Relaxed structures from a DFT study of an adlayer of CH3O on Si-terminated IrSi(011) (axes b < a < c)

They can include metastable forms and reference structures, such as a clean host or a free molecule. Learned potentials proposed many of the starting structures, and made any amorphous part.

A slab (C4H12Ir48O4Si48), relaxed in rev-vdW-DF2 with the first 48 atoms held:
116
Lattice="13.176 0 0 -5.5698 11.9409 0 0 0 25" pbc="T T F"
Si 6.923 2.416 6
Si -0.296 2.818 6
Si 2.237 5.401 6
Si 8.194 5.803 6
Si -2.449 8.386 6
Si 3.507 8.788 6
Si 6.04 11.371 6
Si -1.179 11.774 6
Ir 0.398 0.6 6.788
Ir 4.62 2.107 6.788
Ir 8.888 3.585 6.788
Ir -0.066 5.092 6.788
Ir 4.201 6.571 6.788
Ir 8.423 8.078 6.788
Ir -0.485 9.556 6.788
Ir 3.737 11.063 6.788
Ir 6.696 0.194 7.05
Ir 10.963 1.672 7.05
Ir 2.009 3.179 7.05
Ir 6.277 4.657 7.05
Ir -2.677 6.164 7.05
Ir 1.59 7.643 7.05
Ir 5.812 9.15 7.05
Ir -3.096 10.628 7.05
Si 2.703 0.961 7.837
Si 8.66 1.364 7.837
Si 11.193 3.947 7.837
Si 3.973 4.349 7.837
Si 6.506 6.932 7.837
Si -0.713 7.334 7.837
Si 1.82 9.917 7.837
Si 7.777 10.319 7.837
Si 12.434 0.724 8.916
Si 5.215 1.126 8.916
Si 7.747 3.709 8.916
Si 0.528 4.111 8.916
Si 3.061 6.694 8.916
Si 9.018 7.096 8.916
Si -1.625 9.68 8.916
Si 4.331 10.082 8.916
Ir 10.131 0.415 9.704
Ir 1.222 1.894 9.704
Ir 5.444 3.401 9.704
Ir 9.712 4.879 9.704
Ir 0.758 6.386 9.704
Ir 5.025 7.864 9.704
Ir -3.929 9.371 9.704
Ir 0.339 10.849 9.704
Ir 7.519 1.499 9.907
Ir -1.374 2.961 9.893
Ir 2.833 4.494 9.889
Ir 7.114 5.954 9.904
Ir -1.861 7.475 9.883
Ir 2.429 8.946 9.893
Ir 6.628 10.452 9.899
Ir -2.256 11.922 9.884
Si 3.511 2.265 10.712
Si 9.506 2.653 10.724
Si -1.18 5.257 10.698
Si 4.815 5.633 10.736
Si 7.314 8.243 10.726
Si 0.127 8.615 10.713
Si 2.623 11.222 10.748
Si -4.551 11.599 10.71
Si 0.128 2.086 11.924
Si 6.124 2.476 11.893
Si 8.621 5.09 11.924
Si 1.407 5.499 11.926
Si 3.917 8.116 11.884
Si -3.276 8.475 11.915
Si -0.776 11.075 11.884
Si 5.244 11.43 11.883
Ir 10.968 1.837 12.53
Ir 2.149 3.271 12.48
Ir -2.508 6.245 12.488
Ir 1.607 7.824 12.509
Ir -3.088 10.809 12.495
Ir 6.832 0.264 12.593
Ir 6.279 4.815 12.573
Ir 5.98 9.22 12.565
Ir -0.52 4.295 12.706
Ir 8.002 7.292 12.743
Ir 7.49 11.785 12.733
Ir 4.152 1.317 12.764
Ir 8.37 2.868 12.756
Ir 3.675 5.864 12.79
Ir -1.016 8.8 12.754
Ir 3.311 10.3 12.813
Si 9.103 0.648 13.407
Si 4.369 3.601 13.386
Si 5.668 7.017 13.404
Si 0.956 9.964 13.408
Si 1.854 1.011 13.613
Si 10.371 4.029 13.598
Si -0.323 6.578 13.609
Si 8.214 9.588 13.615
O 1.763 1.326 15.23
O 10.32 4.218 15.246
O -0.04 6.619 15.234
O 8.46 9.591 15.253
H -0.248 1.586 15.742
H 1.108 4.927 15.693
H 8.345 3.866 15.845
H -3.57 7.933 15.809
H 7.832 7.705 15.924
C 0.647 1.036 16.081
H 9.477 2.501 16.102
C 9.378 3.6 16.123
H -0.636 4.815 16.111
C 0.235 5.487 16.069
C 8.654 8.428 16.061
H -5.14 11.898 16.09
H 0.915 1.367 17.093
H 9.587 3.959 17.14
H 0.456 5.871 17.074
H 8.678 8.755 17.11

A slab (C6H18Ir48O6Si48), relaxed in rev-vdW-DF2 with the first 48 atoms held:
126
Lattice="13.176 0 0 -5.5698 11.9409 0 0 0 25" pbc="T T F"
Si 6.923 2.416 6
Si -0.296 2.818 6
Si 2.237 5.401 6
Si 8.194 5.803 6
Si -2.449 8.386 6
Si 3.507 8.788 6
Si 6.04 11.371 6
Si -1.179 11.774 6
Ir 0.398 0.6 6.788
Ir 4.62 2.107 6.788
Ir 8.888 3.585 6.788
Ir -0.066 5.092 6.788
Ir 4.201 6.571 6.788
Ir 8.423 8.078 6.788
Ir -0.485 9.556 6.788
Ir 3.737 11.063 6.788
Ir 6.696 0.194 7.05
Ir 10.963 1.672 7.05
Ir 2.009 3.179 7.05
Ir 6.277 4.657 7.05
Ir -2.677 6.164 7.05
Ir 1.59 7.643 7.05
Ir 5.812 9.15 7.05
Ir -3.096 10.628 7.05
Si 2.703 0.961 7.837
Si 8.66 1.364 7.837
Si 11.193 3.947 7.837
Si 3.973 4.349 7.837
Si 6.506 6.932 7.837
Si -0.713 7.334 7.837
Si 1.82 9.917 7.837
Si 7.777 10.319 7.837
Si 12.434 0.724 8.916
Si 5.215 1.126 8.916
Si 7.747 3.709 8.916
Si 0.528 4.111 8.916
Si 3.061 6.694 8.916
Si 9.018 7.096 8.916
Si -1.625 9.68 8.916
Si 4.331 10.082 8.916
Ir 10.131 0.415 9.704
Ir 1.222 1.894 9.704
Ir 5.444 3.401 9.704
Ir 9.712 4.879 9.704
Ir 0.758 6.386 9.704
Ir 5.025 7.864 9.704
Ir -3.929 9.371 9.704
Ir 0.339 10.849 9.704
Ir 7.518 1.508 9.888
Ir -1.375 2.966 9.901
Ir 2.818 4.481 9.876
Ir 7.11 5.941 9.88
Ir -1.867 7.469 9.894
Ir 2.434 8.935 9.883
Ir 6.624 10.449 9.879
Ir -2.259 11.911 9.878
Si 3.508 2.264 10.7
Si 9.499 2.644 10.729
Si -1.174 5.256 10.714
Si 4.811 5.627 10.704
Si 7.309 8.233 10.709
Si 0.134 8.613 10.694
Si 2.625 11.22 10.699
Si -4.56 11.599 10.708
Si 0.129 2.077 11.938
Si 6.084 2.501 11.933
Si 8.573 5.093 11.877
Si 1.394 5.471 11.919
Si 3.93 8.049 11.928
Si -3.307 8.452 11.93
Si -0.771 11.031 11.921
Si 5.232 11.409 11.879
Ir 6.831 0.261 12.48
Ir 2.174 3.235 12.489
Ir 6.248 4.833 12.507
Ir -2.528 6.219 12.527
Ir 1.579 7.815 12.487
Ir 5.971 9.198 12.499
Ir -3.113 10.791 12.488
Ir 10.956 1.807 12.555
Ir 4.166 1.293 12.704
Ir -0.502 4.282 12.727
Ir 3.651 5.813 12.71
Ir 7.958 7.268 12.722
Ir -1.037 8.787 12.694
Ir 3.27 10.245 12.737
Ir 7.47 11.778 12.723
Ir 8.353 2.859 12.788
Si 9.053 0.587 13.375
Si 10.347 4.021 13.39
Si 1.874 0.998 13.598
Si 4.357 3.598 13.602
Si -0.299 6.601 13.601
Si 5.65 6.972 13.612
Si 8.17 9.571 13.608
Si 0.955 9.946 13.584
O 1.737 1.051 15.245
O 4.451 3.487 15.25
O -0.179 6.463 15.243
O 8.301 9.444 15.249
O 0.81 10.046 15.232
O 5.474 7.031 15.254
H -2.864 8.981 15.627
H 0.419 2.626 15.664
H 1.816 5.971 15.661
H 4.174 8.613 15.691
H -0.625 11.509 15.664
H 6.647 0.108 15.788
H 6.404 2.939 15.764
H 6.028 4.69 15.922
H 1.366 7.688 15.946
H 5.921 8.955 15.947
C 1.368 2.195 16.026
H 2.156 2.961 15.985
C 5.628 3.672 16.044
C 1.016 6.647 16.011
C 5.136 8.188 16.027
C -3.678 9.613 16.02
H -3.361 10.667 16.011
C 0.393 11.201 15.962
H -3.908 9.304 17.049
H 0.397 10.937 17.028
H 1.237 1.852 17.061
H 5.341 3.513 17.093
H 0.771 6.406 17.055
H 5.042 7.865 17.073

A slab (C6H18Ir48O6Si48), relaxed in rev-vdW-DF2 with the first 48 atoms held:
126
Lattice="13.176 0 0 -5.5698 11.9409 0 0 0 25" pbc="T T F"
Si 6.923 2.416 6
Si -0.296 2.818 6
Si 2.237 5.401 6
Si 8.194 5.803 6
Si -2.449 8.386 6
Si 3.507 8.788 6
Si 6.04 11.371 6
Si -1.179 11.774 6
Ir 0.398 0.6 6.788
Ir 4.62 2.107 6.788
Ir 8.888 3.585 6.788
Ir -0.066 5.092 6.788
Ir 4.201 6.571 6.788
Ir 8.423 8.078 6.788
Ir -0.485 9.556 6.788
Ir 3.737 11.063 6.788
Ir 6.696 0.194 7.05
Ir 10.963 1.672 7.05
Ir 2.009 3.179 7.05
Ir 6.277 4.657 7.05
Ir -2.677 6.164 7.05
Ir 1.59 7.643 7.05
Ir 5.812 9.15 7.05
Ir -3.096 10.628 7.05
Si 2.703 0.961 7.837
Si 8.66 1.364 7.837
Si 11.193 3.947 7.837
Si 3.973 4.349 7.837
Si 6.506 6.932 7.837
Si -0.713 7.334 7.837
Si 1.82 9.917 7.837
Si 7.777 10.319 7.837
Si 12.434 0.724 8.916
Si 5.215 1.126 8.916
Si 7.747 3.709 8.916
Si 0.528 4.111 8.916
Si 3.061 6.694 8.916
Si 9.018 7.096 8.916
Si -1.625 9.68 8.916
Si 4.331 10.082 8.916
Ir 10.131 0.415 9.704
Ir 1.222 1.894 9.704
Ir 5.444 3.401 9.704
Ir 9.712 4.879 9.704
Ir 0.758 6.386 9.704
Ir 5.025 7.864 9.704
Ir -3.929 9.371 9.704
Ir 0.339 10.849 9.704
Ir 7.52 1.511 9.889
Ir -1.373 2.97 9.906
Ir 2.822 4.486 9.88
Ir 7.114 5.948 9.885
Ir -1.864 7.472 9.896
Ir 2.435 8.936 9.884
Ir 6.628 10.454 9.883
Ir -2.256 11.917 9.882
Si 3.506 2.269 10.703
Si 9.504 2.644 10.735
Si -1.178 5.262 10.716
Si 4.818 5.627 10.71
Si 7.307 8.239 10.715
Si 0.138 8.614 10.696
Si 2.625 11.223 10.704
Si -4.556 11.599 10.713
Si 0.134 2.09 11.938
Si 6.091 2.517 11.933
Si 8.583 5.106 11.879
Si 1.406 5.482 11.916
Si 3.941 8.064 11.93
Si -3.296 8.461 11.931
Si -0.757 11.043 11.923
Si 5.237 11.429 11.883
Ir 6.832 0.284 12.48
Ir 2.171 3.253 12.484
Ir 6.268 4.843 12.508
Ir -2.534 6.233 12.536
Ir 1.599 7.817 12.481
Ir 5.968 9.223 12.498
Ir -3.091 10.794 12.481
Ir 10.969 1.816 12.571
Ir 4.164 1.31 12.716
Ir -0.5 4.303 12.733
Ir 3.67 5.819 12.724
Ir 7.954 7.289 12.741
Ir -1.016 8.792 12.706
Ir 3.266 10.26 12.746
Ir 7.489 11.783 12.74
Ir 8.363 2.867 12.792
Si 9.058 0.599 13.384
Si 10.349 4.032 13.395
Si 1.873 1.002 13.599
Si 4.36 3.598 13.606
Si -0.289 6.603 13.593
Si 5.647 6.98 13.619
Si 8.181 9.572 13.611
Si 0.962 9.953 13.598
O 1.816 1.258 15.233
O 4.601 3.638 15.241
O -0.058 6.619 15.237
O 5.555 7.241 15.247
O 8.471 9.612 15.239
O 0.868 10.244 15.221
H -0.194 1.534 15.747
H 5.759 1.957 15.714
H 3.543 7.575 15.724
H -3.601 7.907 15.744
H -1.156 10.566 15.662
H 1.058 4.929 15.766
H -0.716 4.761 15.954
C 0.133 5.46 16.049
C -0.284 10.007 16.042
C 0.7 0.987 16.091
H 4.01 1.827 16.107
C 4.875 2.506 16.079
H 4.156 5.919 16.071
C 4.41 6.99 16.074
H 7.81 7.811 16.08
C 8.69 8.472 16.082
H -0.526 8.933 16.073
H -5.09 11.85 16.116
H 0.972 1.333 17.098
H 5.079 2.891 17.088
H 0.209 5.795 17.093
H 4.67 7.305 17.094
H 8.867 8.848 17.099
H -0.04 10.359 17.053

A slab (C6H18Ir48O6Si48), relaxed in rev-vdW-DF2 with the first 48 atoms held:
126
Lattice="13.176 0 0 -5.5698 11.9409 0 0 0 25" pbc="T T F"
Si 6.923 2.416 6
Si -0.296 2.818 6
Si 2.237 5.401 6
Si 8.194 5.803 6
Si -2.449 8.386 6
Si 3.507 8.788 6
Si 6.04 11.371 6
Si -1.179 11.774 6
Ir 0.398 0.6 6.788
Ir 4.62 2.107 6.788
Ir 8.888 3.585 6.788
Ir -0.066 5.092 6.788
Ir 4.201 6.571 6.788
Ir 8.423 8.078 6.788
Ir -0.485 9.556 6.788
Ir 3.737 11.063 6.788
Ir 6.696 0.194 7.05
Ir 10.963 1.672 7.05
Ir 2.009 3.179 7.05
Ir 6.277 4.657 7.05
Ir -2.677 6.164 7.05
Ir 1.59 7.643 7.05
Ir 5.812 9.15 7.05
Ir -3.096 10.628 7.05
Si 2.703 0.961 7.837
Si 8.66 1.364 7.837
Si 11.193 3.947 7.837
Si 3.973 4.349 7.837
Si 6.506 6.932 7.837
Si -0.713 7.334 7.837
Si 1.82 9.917 7.837
Si 7.777 10.319 7.837
Si 12.434 0.724 8.916
Si 5.215 1.126 8.916
Si 7.747 3.709 8.916
Si 0.528 4.111 8.916
Si 3.061 6.694 8.916
Si 9.018 7.096 8.916
Si -1.625 9.68 8.916
Si 4.331 10.082 8.916
Ir 10.131 0.415 9.704
Ir 1.222 1.894 9.704
Ir 5.444 3.401 9.704
Ir 9.712 4.879 9.704
Ir 0.758 6.386 9.704
Ir 5.025 7.864 9.704
Ir -3.929 9.371 9.704
Ir 0.339 10.849 9.704
Ir 7.514 1.5 9.901
Ir -1.373 2.959 9.894
Ir 2.818 4.481 9.878
Ir 7.114 5.941 9.876
Ir -1.863 7.475 9.884
Ir 2.434 8.944 9.888
Ir 6.624 10.448 9.881
Ir -2.262 11.912 9.879
Si 3.508 2.263 10.708
Si 9.504 2.651 10.715
Si -1.182 5.256 10.695
Si 4.814 5.629 10.7
Si 7.311 8.231 10.705
Si 0.128 8.614 10.699
Si 2.626 11.22 10.73
Si -4.56 11.597 10.709
Si 0.126 2.069 11.93
Si 6.074 2.488 11.938
Si 8.614 5.069 11.919
Si 1.392 5.457 11.921
Si 3.94 8.064 11.932
Si -3.298 8.457 11.928
Si -0.803 11.058 11.879
Si 5.237 11.416 11.877
Ir 10.95 1.831 12.528
Ir 2.164 3.233 12.487
Ir 6.258 4.83 12.489
Ir -2.516 6.228 12.488
Ir 1.594 7.794 12.479
Ir 5.984 9.198 12.508
Ir -3.119 10.793 12.499
Ir 6.822 0.245 12.556
Ir 4.155 1.302 12.724
Ir 8.339 2.848 12.728
Ir -0.529 4.268 12.694
Ir 3.656 5.815 12.704
Ir 7.971 7.259 12.711
Ir -1.029 8.788 12.738
Ir 7.468 11.777 12.723
Ir 3.305 10.272 12.789
Si 9.085 0.629 13.391
Si 0.95 9.946 13.375
Si 1.859 1.003 13.608
Si 4.357 3.613 13.598
Si 10.354 4.013 13.601
Si -0.32 6.563 13.584
Si 5.663 6.963 13.602
Si 8.176 9.56 13.613
O 1.692 1.07 15.25
O 4.461 3.515 15.245
O 10.178 4.061 15.243
O -0.167 6.476 15.233
O 5.516 7 15.249
O 8.306 9.428 15.255
H 0.352 2.623 15.676
H 6.428 2.947 15.688
H 8.906 5.676 15.661
H 1.768 5.808 15.677
H 4.257 8.608 15.713
H -2.893 8.905 15.701
H 1.531 7.579 15.774
H 2.092 3.007 15.931
H -3.301 10.641 15.927
C 1.323 2.224 16.015
C 5.653 3.656 16.026
H 6.043 4.683 15.957
C 9.848 5.222 16.016
H -2.522 5.969 15.961
C 1.055 6.601 15.962
C 5.203 8.148 16.046
H 6.008 8.895 15.99
C -3.676 9.611 16.025
H 0.814 6.509 17.03
H 1.236 1.905 17.062
H 5.388 3.431 17.068
H 9.721 4.893 17.057
H 5.091 7.803 17.084
H -3.932 9.412 17.075

A slab (C6H18Ir48O6Si48), relaxed in rev-vdW-DF2 with the first 48 atoms held:
126
Lattice="13.176 0 0 -5.5698 11.9409 0 0 0 25" pbc="T T F"
Si 6.923 2.416 6
Si -0.296 2.818 6
Si 2.237 5.401 6
Si 8.194 5.803 6
Si -2.449 8.386 6
Si 3.507 8.788 6
Si 6.04 11.371 6
Si -1.179 11.774 6
Ir 0.398 0.6 6.788
Ir 4.62 2.107 6.788
Ir 8.888 3.585 6.788
Ir -0.066 5.092 6.788
Ir 4.201 6.571 6.788
Ir 8.423 8.078 6.788
Ir -0.485 9.556 6.788
Ir 3.737 11.063 6.788
Ir 6.696 0.194 7.05
Ir 10.963 1.672 7.05
Ir 2.009 3.179 7.05
Ir 6.277 4.657 7.05
Ir -2.677 6.164 7.05
Ir 1.59 7.643 7.05
Ir 5.812 9.15 7.05
Ir -3.096 10.628 7.05
Si 2.703 0.961 7.837
Si 8.66 1.364 7.837
Si 11.193 3.947 7.837
Si 3.973 4.349 7.837
Si 6.506 6.932 7.837
Si -0.713 7.334 7.837
Si 1.82 9.917 7.837
Si 7.777 10.319 7.837
Si 12.434 0.724 8.916
Si 5.215 1.126 8.916
Si 7.747 3.709 8.916
Si 0.528 4.111 8.916
Si 3.061 6.694 8.916
Si 9.018 7.096 8.916
Si -1.625 9.68 8.916
Si 4.331 10.082 8.916
Ir 10.131 0.415 9.704
Ir 1.222 1.894 9.704
Ir 5.444 3.401 9.704
Ir 9.712 4.879 9.704
Ir 0.758 6.386 9.704
Ir 5.025 7.864 9.704
Ir -3.929 9.371 9.704
Ir 0.339 10.849 9.704
Ir 7.51 1.495 9.884
Ir -1.374 2.962 9.882
Ir 2.828 4.485 9.903
Ir 7.118 5.946 9.894
Ir -1.865 7.471 9.882
Ir 2.431 8.933 9.882
Ir 6.627 10.462 9.885
Ir -2.252 11.931 9.888
Si 3.505 2.267 10.736
Si 9.508 2.64 10.707
Si -1.178 5.251 10.711
Si 4.818 5.638 10.713
Si 7.302 8.247 10.693
Si 0.133 8.614 10.703
Si 2.625 11.219 10.715
Si -4.557 11.6 10.703
Si 0.093 2.108 11.883
Si 6.122 2.469 11.876
Si 8.622 5.066 11.925
Si 1.394 5.48 11.94
Si 3.931 8.065 11.926
Si -3.287 8.458 11.92
Si -0.738 11.06 11.932
Si 5.2 11.448 11.934
Ir 6.866 0.262 12.504
Ir 10.959 1.839 12.492
Ir 6.275 4.817 12.519
Ir -2.524 6.237 12.477
Ir 1.586 7.82 12.486
Ir 5.964 9.216 12.494
Ir -3.074 10.787 12.479
Ir 2.133 3.24 12.571
Ir 8.367 2.827 12.724
Ir -0.536 4.3 12.739
Ir 3.662 5.837 12.729
Ir 7.964 7.268 12.69
Ir -1.015 8.804 12.717
Ir 3.281 10.264 12.74
Ir 7.472 11.768 12.746
Ir 4.19 1.327 12.793
Si 1.838 0.994 13.385
Si 4.406 3.623 13.393
Si 9.06 0.613 13.618
Si 10.342 3.99 13.606
Si -0.328 6.595 13.601
Si 5.677 6.988 13.594
Si 8.17 9.55 13.591
Si 0.972 9.951 13.609
O 10.243 4.28 15.231
O -0.089 6.654 15.236
O 5.582 6.999 15.248
O 8.448 9.55 15.224
O 0.908 10.194 15.243
O 9.278 0.726 15.25
H 8.24 4.667 15.7
H -3.28 8.099 15.653
H -1.11 10.486 15.723
H 1.05 4.985 15.778
H 4.111 8.357 15.845
H 5.785 9.003 15.824
H 8.197 7.562 15.852
C 5.169 8.115 16.04
C 8.888 8.412 15.975
H 3.171 10.798 16.029
H 8.807 2.999 16.056
C 9.09 4.062 16.055
H -0.716 4.848 16.09
C 0.146 5.531 16.096
H -0.441 8.869 16.137
C -0.222 9.946 16.091
H 4.928 11.197 16.072
C 3.909 11.6 16.18
H 8.919 8.709 17.032
H 9.356 4.374 17.075
H 0.3 5.925 17.11
H 5.288 7.834 17.096
H 0.036 10.316 17.093
H 9.362 0.076 17.19

A slab (C8H24Ir48O8Si48), relaxed in rev-vdW-DF2 with the first 48 atoms held:
136
Lattice="13.176 0 0 -5.5698 11.9409 0 0 0 25" pbc="T T F"
Si 6.923 2.416 6
Si -0.296 2.818 6
Si 2.237 5.401 6
Si 8.194 5.803 6
Si -2.449 8.386 6
Si 3.507 8.788 6
Si 6.04 11.371 6
Si -1.179 11.774 6
Ir 0.398 0.6 6.788
Ir 4.62 2.107 6.788
Ir 8.888 3.585 6.788
Ir -0.066 5.092 6.788
Ir 4.201 6.571 6.788
Ir 8.423 8.078 6.788
Ir -0.485 9.556 6.788
Ir 3.737 11.063 6.788
Ir 6.696 0.194 7.05
Ir 10.963 1.672 7.05
Ir 2.009 3.179 7.05
Ir 6.277 4.657 7.05
Ir -2.677 6.164 7.05
Ir 1.59 7.643 7.05
Ir 5.812 9.15 7.05
Ir -3.096 10.628 7.05
Si 2.703 0.961 7.837
Si 8.66 1.364 7.837
Si 11.193 3.947 7.837
Si 3.973 4.349 7.837
Si 6.506 6.932 7.837
Si -0.713 7.334 7.837
Si 1.82 9.917 7.837
Si 7.777 10.319 7.837
Si 12.434 0.724 8.916
Si 5.215 1.126 8.916
Si 7.747 3.709 8.916
Si 0.528 4.111 8.916
Si 3.061 6.694 8.916
Si 9.018 7.096 8.916
Si -1.625 9.68 8.916
Si 4.331 10.082 8.916
Ir 10.131 0.415 9.704
Ir 1.222 1.894 9.704
Ir 5.444 3.401 9.704
Ir 9.712 4.879 9.704
Ir 0.758 6.386 9.704
Ir 5.025 7.864 9.704
Ir -3.929 9.371 9.704
Ir 0.339 10.849 9.704
Ir 7.505 1.498 9.878
Ir -1.373 2.957 9.878
Ir 2.818 4.483 9.878
Ir 7.117 5.942 9.878
Ir -1.868 7.469 9.878
Ir 2.43 8.927 9.878
Ir 6.621 10.454 9.878
Ir -2.256 11.912 9.878
Si 3.505 2.266 10.697
Si 9.503 2.642 10.697
Si -1.182 5.251 10.697
Si 4.816 5.626 10.697
Si 7.308 8.236 10.697
Si 0.13 8.612 10.697
Si 2.622 11.221 10.697
Si -4.556 11.597 10.697
Si 0.119 2.066 11.929
Si 6.067 2.474 11.929
Si 8.609 5.051 11.93
Si 1.381 5.459 11.929
Si 3.922 8.037 11.929
Si -3.306 8.444 11.929
Si -0.764 11.022 11.93
Si 5.184 11.43 11.929
Ir 6.846 0.241 12.482
Ir 10.942 1.828 12.481
Ir 2.16 3.226 12.483
Ir 6.256 4.814 12.483
Ir -2.527 6.211 12.482
Ir 1.569 7.799 12.481
Ir 5.963 9.197 12.482
Ir -3.117 10.784 12.482
Ir 4.153 1.279 12.699
Ir 8.335 2.812 12.699
Ir -0.533 4.264 12.699
Ir 3.648 5.797 12.699
Ir 7.956 7.249 12.699
Ir -1.038 8.782 12.7
Ir 3.27 10.235 12.699
Ir 7.452 11.767 12.699
Si 9.042 0.602 13.589
Si 1.851 0.987 13.59
Si 4.357 3.587 13.59
Si 10.341 3.971 13.59
Si -0.33 6.572 13.589
Si 5.654 6.957 13.59
Si 8.159 9.558 13.59
Si 0.968 9.941 13.59
O 9.163 0.495 15.236
O 1.694 1.048 15.235
O 4.478 3.473 15.236
O 10.192 4.031 15.236
O -0.209 6.465 15.236
O 5.495 7.02 15.235
O 8.281 9.444 15.236
O 0.82 10.002 15.236
H 0.408 2.665 15.604
H 6.475 2.959 15.623
H 4.216 8.645 15.594
H -2.902 8.917 15.626
H 8.843 5.58 15.659
H 1.748 5.854 15.672
H -0.539 11.538 15.669
H 5.546 11.819 15.679
H 6.765 0.009 15.905
H 10.797 1.637 15.876
H -2.597 5.971 15.919
H 1.421 7.61 15.88
C 10.371 0.629 15.995
C 1.329 2.203 16.001
H 2.142 2.946 15.99
C 5.681 3.627 16
H 6.034 4.669 15.961
C 9.815 5.183 16
C 1 6.599 15.993
C 5.13 8.176 15.999
H 5.948 8.913 15.998
C -3.69 9.594 15.999
H -3.33 10.633 15.953
C 0.442 11.153 16
H 10.113 0.462 17.049
H 1.149 1.867 17.031
H 5.444 3.356 17.038
H 9.726 4.864 17.048
H 0.744 6.424 17.048
H 4.937 7.839 17.027
H -3.929 9.332 17.039
H 0.371 10.838 17.05

A slab (C8H24Ir48O8Si48), relaxed in rev-vdW-DF2 with the first 48 atoms held:
136
Lattice="13.176 0 0 -5.5698 11.9409 0 0 0 25" pbc="T T F"
Si 6.923 2.416 6
Si -0.296 2.818 6
Si 2.237 5.401 6
Si 8.194 5.803 6
Si -2.449 8.386 6
Si 3.507 8.788 6
Si 6.04 11.371 6
Si -1.179 11.774 6
Ir 0.398 0.6 6.788
Ir 4.62 2.107 6.788
Ir 8.888 3.585 6.788
Ir -0.066 5.092 6.788
Ir 4.201 6.571 6.788
Ir 8.423 8.078 6.788
Ir -0.485 9.556 6.788
Ir 3.737 11.063 6.788
Ir 6.696 0.194 7.05
Ir 10.963 1.672 7.05
Ir 2.009 3.179 7.05
Ir 6.277 4.657 7.05
Ir -2.677 6.164 7.05
Ir 1.59 7.643 7.05
Ir 5.812 9.15 7.05
Ir -3.096 10.628 7.05
Si 2.703 0.961 7.837
Si 8.66 1.364 7.837
Si 11.193 3.947 7.837
Si 3.973 4.349 7.837
Si 6.506 6.932 7.837
Si -0.713 7.334 7.837
Si 1.82 9.917 7.837
Si 7.777 10.319 7.837
Si 12.434 0.724 8.916
Si 5.215 1.126 8.916
Si 7.747 3.709 8.916
Si 0.528 4.111 8.916
Si 3.061 6.694 8.916
Si 9.018 7.096 8.916
Si -1.625 9.68 8.916
Si 4.331 10.082 8.916
Ir 10.131 0.415 9.704
Ir 1.222 1.894 9.704
Ir 5.444 3.401 9.704
Ir 9.712 4.879 9.704
Ir 0.758 6.386 9.704
Ir 5.025 7.864 9.704
Ir -3.929 9.371 9.704
Ir 0.339 10.849 9.704
Ir 7.504 1.498 9.877
Ir -1.372 2.958 9.876
Ir 2.819 4.484 9.88
Ir 7.118 5.944 9.88
Ir -1.868 7.469 9.881
Ir 2.43 8.927 9.879
Ir 6.621 10.453 9.875
Ir -2.256 11.913 9.878
Si 3.506 2.265 10.701
Si 9.5 2.643 10.693
Si -1.184 5.252 10.699
Si 4.818 5.626 10.699
Si 7.31 8.235 10.695
Si 0.13 8.612 10.697
Si 2.62 11.222 10.696
Si -4.557 11.597 10.693
Si 0.126 2.068 11.93
Si 6.069 2.477 11.93
Si 8.612 5.053 11.935
Si 1.383 5.46 11.929
Si 3.916 8.035 11.928
Si -3.302 8.447 11.933
Si -0.761 11.027 11.931
Si 5.181 11.426 11.926
Ir 6.848 0.245 12.484
Ir 10.947 1.822 12.465
Ir 2.163 3.229 12.486
Ir 6.261 4.817 12.485
Ir -2.528 6.21 12.494
Ir 1.567 7.798 12.485
Ir 5.953 9.194 12.467
Ir -3.112 10.789 12.476
Ir 4.155 1.284 12.706
Ir 8.339 2.811 12.701
Ir -0.529 4.264 12.697
Ir 3.651 5.797 12.704
Ir 7.958 7.26 12.709
Ir -1.036 8.786 12.699
Ir 3.266 10.235 12.697
Ir 7.452 11.764 12.693
Si 9.046 0.601 13.588
Si 1.85 0.983 13.598
Si 4.362 3.59 13.593
Si 10.352 3.955 13.586
Si -0.332 6.572 13.593
Si 5.653 6.958 13.586
Si 8.143 9.564 13.588
Si 0.969 9.944 13.592
O 9.178 0.486 15.232
O 1.695 1.06 15.238
O 4.481 3.482 15.24
O 10.25 3.955 15.238
O -0.219 6.454 15.239
O 5.539 7.053 15.239
O 8.315 9.632 15.229
O 0.828 10.006 15.239
H 0.363 2.628 15.639
H 1.777 5.951 15.644
H 5.587 11.837 15.608
H 6.464 2.937 15.651
H 3.997 8.403 15.68
H -0.558 11.518 15.675
H 8.844 5.404 15.776
H -3.356 8.29 15.78
H 5.655 9.083 15.756
H 6.742 0.022 15.897
H 10.787 1.625 15.932
H 2.099 2.991 15.935
H 6.06 4.666 15.934
C 10.393 0.599 15.984
C 1.321 2.214 15.998
C 5.684 3.633 16.003
H -2.609 5.888 15.965
C 0.977 6.616 16.013
H 1.323 7.66 15.975
H 8.139 7.705 16.027
C 5.043 8.189 15.959
C 0.432 11.154 16
C 9.853 5.056 16.057
C 8.799 8.587 16.074
H 10.155 0.347 17.027
H 1.207 1.891 17.042
H 5.437 3.401 17.049
H 0.733 6.346 17.05
H 5.09 7.945 17.029
H 9.835 4.702 17.098
H 8.818 8.977 17.101
H 0.374 10.842 17.052
